Relaxed structures: Fm-3m HfN(100) on I4/mmm HfH2(112)

3 cells of HfN(100) on 2 of HfH2(112), with [011] along [11-1]; the film is strained by +2.0% and +1.9% in the plane and −0.4% along its normal. The learned potential PET-MAD placed the film on the substrate, for up to three pairs of terminations. DFT then relaxed up to 6 Å on each side of the interface, with the rest of the substrate held and the rest of the film rigid, and the same atoms of each slab alone.

The interface (28 H, 32 Hf and 18 N atoms), relaxed in r2SCAN+rVV10:
78
Lattice="3.2549 0 0 0 9.7581 0 0 0 38.4" pbc="T T F"
H 2.709 1.188 7.539
H 2.712 3.681 7.529
H 2.709 6.067 7.539
H 2.712 8.56 7.529
Hf 1.118 4.872 7.944
Hf 1.118 9.751 7.944
Hf 2.536 2.44 9.201
Hf 2.536 7.319 9.201
H 0.917 1.289 9.351
H 0.917 3.587 9.356
H 0.917 6.168 9.351
H 0.917 8.466 9.356
Hf 0.765 0 10.935
H 2.386 1.25 10.897
H 2.386 3.629 10.899
Hf 0.765 4.879 10.935
H 2.386 6.129 10.897
H 2.386 8.508 10.899
H 0.603 1.22 12.52
Hf 2.23 2.439 12.52
H 0.603 3.659 12.52
H 0.603 6.099 12.52
Hf 2.23 7.319 12.52
H 0.603 8.538 12.52
Hf 0.433 0.034 14.125
Hf 0.433 4.844 14.125
H 2.071 6.079 14.118
H 2.071 8.557 14.118
H 2.068 1.28 14.228
H 2.068 3.599 14.228
H 0.311 6.135 15.693
Hf 1.925 7.318 15.73
H 0.311 8.5 15.692
H 0.309 1.19 15.897
H 0.309 3.687 15.896
Hf 1.928 2.438 15.956
Hf 0.202 5.127 17.402
Hf 0.202 9.506 17.403
H 1.845 6.284 17.488
H 1.845 8.349 17.489
H 1.862 1.044 17.586
H 1.862 3.832 17.587
Hf 1.826 7.316 19.384
N 0.203 5.648 19.572
N 0.203 8.984 19.572
Hf 1.827 0.914 19.703
Hf 1.827 3.96 19.703
N 0.204 2.437 19.752
N 1.834 7.316 21.696
Hf 0.207 5.722 21.797
Hf 0.207 8.91 21.797
N 1.834 0.799 21.88
Hf 0.206 2.437 21.909
N 1.834 4.075 21.88
Hf 1.837 0.784 24.083
N 0.209 2.437 24.126
Hf 1.837 4.09 24.083
N 0.21 5.7 24.062
Hf 1.838 7.316 24.068
N 0.21 8.932 24.062
N 1.838 0.811 26.309
Hf 0.211 2.437 26.309
N 1.838 4.064 26.309
Hf 0.211 5.69 26.309
N 1.838 7.316 26.309
Hf 0.211 8.943 26.309
Hf 1.841 0.81 28.548
Hf 1.841 4.063 28.548
Hf 1.841 7.316 28.548
N 0.215 2.437 28.575
N 0.215 5.689 28.575
N 0.215 8.942 28.575
Hf 0.216 2.437 30.693
Hf 0.216 5.689 30.693
Hf 0.216 8.942 30.693
N 1.845 0.81 30.877
N 1.845 4.063 30.877
N 1.845 7.316 30.877

The slab of I4/mmm HfH2(112) alone (28 H and 14 Hf atoms), relaxed in r2SCAN+rVV10:
42
Lattice="3.2549 0 0 0 9.7581 0 0 0 23.04" pbc="T T F"
H 2.709 1.188 6.55
H 2.712 3.681 6.54
H 2.709 6.067 6.55
H 2.712 8.56 6.54
Hf 1.118 4.872 6.955
Hf 1.118 9.751 6.955
Hf 2.536 2.44 8.212
Hf 2.536 7.319 8.212
H 0.917 1.289 8.362
H 0.917 3.587 8.367
H 0.917 6.168 8.362
H 0.917 8.466 8.367
Hf 0.765 0 9.946
H 2.386 1.25 9.908
H 2.386 3.629 9.91
Hf 0.765 4.879 9.946
H 2.386 6.129 9.908
H 2.386 8.508 9.91
H 0.603 1.22 11.531
Hf 2.23 2.439 11.531
H 0.603 3.659 11.531
H 0.603 6.099 11.531
Hf 2.23 7.319 11.531
H 0.603 8.538 11.531
Hf 0.472 -0.001 13.14
Hf 0.472 4.879 13.14
H 2.089 1.258 13.167
H 2.089 3.619 13.168
H 2.089 6.137 13.168
H 2.089 8.498 13.168
H 0.31 1.259 14.727
H 0.31 3.617 14.726
H 0.31 6.138 14.727
H 0.31 8.496 14.726
Hf 1.933 2.438 14.881
Hf 1.933 7.317 14.881
Hf 0.189 4.877 16.159
Hf 0.188 9.756 16.16
H 1.835 1.173 16.505
H 1.836 3.702 16.506
H 1.835 6.052 16.505
H 1.836 8.581 16.506

The strained slab of Fm-3m HfN(100) alone (18 Hf and 18 N atoms), relaxed in r2SCAN+rVV10:
36
Lattice="3.2549 0 0 0 9.7581 0 0 0 25.6" pbc="T T F"
N 0.236 2.44 7.169
N 0.236 5.692 7.169
N 0.236 8.945 7.169
Hf 1.863 0.813 7.336
Hf 1.863 4.066 7.336
Hf 1.863 7.319 7.336
N 1.863 0.814 9.411
N 1.863 4.066 9.411
N 1.863 7.319 9.411
Hf 0.236 2.44 9.512
Hf 0.236 5.693 9.512
Hf 0.236 8.945 9.512
Hf 1.863 0.814 11.649
Hf 1.863 4.066 11.649
Hf 1.863 7.319 11.649
N 0.236 2.44 11.743
N 0.236 5.693 11.743
N 0.236 8.946 11.743
N 1.863 0.814 13.917
Hf 0.236 2.44 13.917
N 1.863 4.067 13.917
Hf 0.236 5.693 13.917
N 1.863 7.319 13.917
Hf 0.236 8.946 13.917
Hf 1.865 0.813 16.156
N 0.24 2.44 16.182
Hf 1.865 4.066 16.156
N 0.24 5.692 16.182
Hf 1.865 7.319 16.156
N 0.24 8.945 16.182
Hf 0.24 2.44 18.301
Hf 0.24 5.692 18.301
Hf 0.24 8.945 18.301
N 1.87 0.813 18.485
N 1.87 4.066 18.485
N 1.87 7.319 18.485
